Relaxed structures: Zr2Cu3AgSi4

In Zr2Cu3AgSi4, every Si atom was replaced by Ge, Sn or Pb. Each began in the structure of Zr2Cu3AgSi4, and the atoms and the lattice relaxed within its symmetry.

Zr2Cu3AgSi4 (C222), relaxed in PBEsol (VASP):
{"group": "C222", "cell": {"a": 5.318, "b": 10.393, "c": 5.322}, "sites": [["Ag", "2b", 0, 0.5, 0], ["Cu", "2a", 0, 0, 0], ["Cu", "2c", 0, 0.5, 0.5], ["Cu", "2d", 0, 0, 0.5], ["Si", "8l", 0.2405, 0.1409, 0.2598], ["Zr", "4k", 0.25, 0.25, 0.7507]]}

Zr2Cu3AgGe4 (C222), relaxed in PBEsol (VASP):
{"group": "C222", "cell": {"a": 5.402, "b": 10.859, "c": 5.396}, "sites": [["Ag", "2b", 0, 0.5, 0], ["Cu", "2a", 0, 0, 0], ["Cu", "2c", 0, 0.5, 0.5], ["Cu", "2d", 0, 0, 0.5], ["Ge", "8l", 0.2389, 0.1402, 0.2606], ["Zr", "4k", 0.25, 0.25, 0.7521]]}

Zr2Cu3AgSn4 (C222), unstable to distortion according to a learned potential, relaxed in PBEsol (VASP):
{"group": "C222", "cell": {"a": 5.544, "b": 12.469, "c": 5.541}, "sites": [["Ag", "2b", 0, 0.5, 0], ["Cu", "2a", 0, 0, 0], ["Cu", "2c", 0, 0.5, 0.5], ["Cu", "2d", 0, 0, 0.5], ["Sn", "8l", 0.2405, 0.1394, 0.2609], ["Zr", "4k", 0.25, 0.25, 0.7578]]}

Zr2Cu3AgGe4 (C222), held on the lattice of Zr2Cu3AgSi4, relaxed in r2SCAN (VASP):
{"group": "C222", "cell": {"a": 5.356, "b": 10.41, "c": 5.361}, "sites": [["Ag", "2d", 0, 0, 0.5], ["Cu", "2a", 0, 0, 0], ["Cu", "2b", 0, 0.5, 0], ["Cu", "2c", 0, 0.5, 0.5], ["Ge", "8l", 0.2387, 0.3609, 0.239], ["Zr", "4k", 0.25, 0.25, 0.7479]]}

Zr2Cu3AgGe4 (C222), held on the lattice of Zr2Cu3AgSi4, relaxed in PBEsol (VASP):
{"group": "C222", "cell": {"a": 5.318, "b": 10.393, "c": 5.322}, "sites": [["Ag", "2b", 0, 0.5, 0], ["Cu", "2a", 0, 0, 0], ["Cu", "2c", 0, 0.5, 0.5], ["Cu", "2d", 0, 0, 0.5], ["Ge", "8l", 0.2388, 0.1393, 0.2608], ["Zr", "4k", 0.25, 0.25, 0.7523]]}
